Relaxed surfaces of InAlO3 (R3c)

Miller indices refer to the conventional cell with roughly a = 5.1 Å, c = 13.6 Å. A slab's termination, or an adsorbate's site, needn't be the most stable one. Unless it was free, the lattice is the bulk crystal's, which may come from another functional.

A (0001) slab (24 Al, 24 In and 72 O atoms), relaxed in r2SCAN with the first 56 atoms held:
120
Lattice="10.2826 0 0 -5.1413 8.905 0 0 0 28.2146" pbc="T T F"
O 0.54 1.437 11.614
O 5.681 1.437 11.614
O -1.596 3.267 11.614
O 3.546 3.267 11.614
O 1.056 4.201 11.614
O 6.197 4.201 11.614
O -2.031 5.89 11.614
O 3.11 5.89 11.614
O -4.166 7.719 11.614
O 0.975 7.719 11.614
O -1.515 8.654 11.614
O 3.627 8.654 11.614
In 2.571 1.484 12.157
In 7.712 1.484 12.157
In 0 5.937 12.157
In 5.141 5.937 12.157
Al 0 0 12.876
Al 5.141 0 12.876
Al -2.571 4.453 12.876
Al 2.571 4.453 12.876
O 1.596 0.298 13.836
O 6.737 0.298 13.836
O 4.085 1.233 13.836
O 9.227 1.233 13.836
O 2.031 2.922 13.836
O 7.172 2.922 13.836
O -0.975 4.751 13.836
O 4.166 4.751 13.836
O 1.515 5.685 13.836
O 6.656 5.685 13.836
O -0.54 7.374 13.836
O 4.602 7.374 13.836
In 0 2.968 14.379
In 5.141 2.968 14.379
In -2.571 7.421 14.379
In 2.571 7.421 14.379
Al 2.571 1.484 15.098
Al 7.712 1.484 15.098
Al 0 5.937 15.098
Al 5.141 5.937 15.098
O 0.975 1.782 16.058
O 6.116 1.782 16.058
O -1.515 2.717 16.058
O 3.627 2.717 16.058
O 0.54 4.406 16.058
O 5.681 4.406 16.058
O -1.596 6.235 16.058
O 3.546 6.235 16.058
O -4.085 7.169 16.058
O 1.056 7.169 16.058
O -2.031 8.858 16.058
O 3.11 8.858 16.058
In 0 0 16.601
In 5.141 0 16.601
In -2.571 4.453 16.601
In 2.571 4.453 16.601
O 6.803 1.779 7.132
O 3.28 2.124 7.132
O 5.34 5.002 7.132
In 5.141 2.968 7.313
Al 7.591 1.501 8.657
Al 2.646 1.58 8.657
Al 5.187 5.823 8.657
Al 0 5.937 9.029
O 2.009 0.035 9.335
O 9.248 1.722 9.335
O 4.167 7.148 9.335
O 1.519 2.736 9.41
O -0.614 4.393 9.351
O -3.532 6.222 9.41
O 1.644 6.177 9.351
O -1.03 7.24 9.351
O 2.013 8.853 9.41
O 4.196 1.761 9.531
O 6.66 2.753 9.531
O 4.569 4.391 9.531
In 0 0 9.898
In 5.174 0.025 9.978
In 2.576 4.412 9.978
In 7.674 4.469 9.978
Al -0.023 2.912 10.472
Al 2.63 7.429 10.472
Al -2.607 7.469 10.473
Al 5.141 2.968 10.622
Al 5.138 2.947 17.252
Al -0.017 2.982 17.252
Al -2.571 7.421 17.304
Al 2.591 7.429 17.252
O 4.532 1.391 18.325
O -0.612 1.512 18.324
O 6.709 3.166 18.324
O 1.546 3.251 18.307
O 4.124 4.166 18.307
O -1.061 4.284 18.325
O -3.084 5.891 18.343
O 2.042 5.941 18.307
O -0.989 7.741 18.343
O 4.241 7.682 18.326
O -3.638 8.63 18.343
O 1.616 8.679 18.324
In 2.526 1.493 18.969
In 5.156 5.893 18.969
In 0.03 5.971 18.969
In 7.712 1.484 19.299
Al -0.044 0.12 19.397
Al 7.63 4.354 19.397
Al 0.126 8.883 19.397
Al 2.571 4.452 19.559
O 8.828 0.078 20.54
O 1.014 1.106 20.478
O 5.936 1.221 20.54
O 3.115 2.94 20.478
O 8.372 3.154 20.54
O 0.988 4.737 20.478
O 6.248 4.778 20.478
O 3.608 5.68 20.478
O 0.451 7.474 20.478
In 0.114 2.926 20.567
In 5.121 3.088 20.567
In 2.477 7.344 20.567
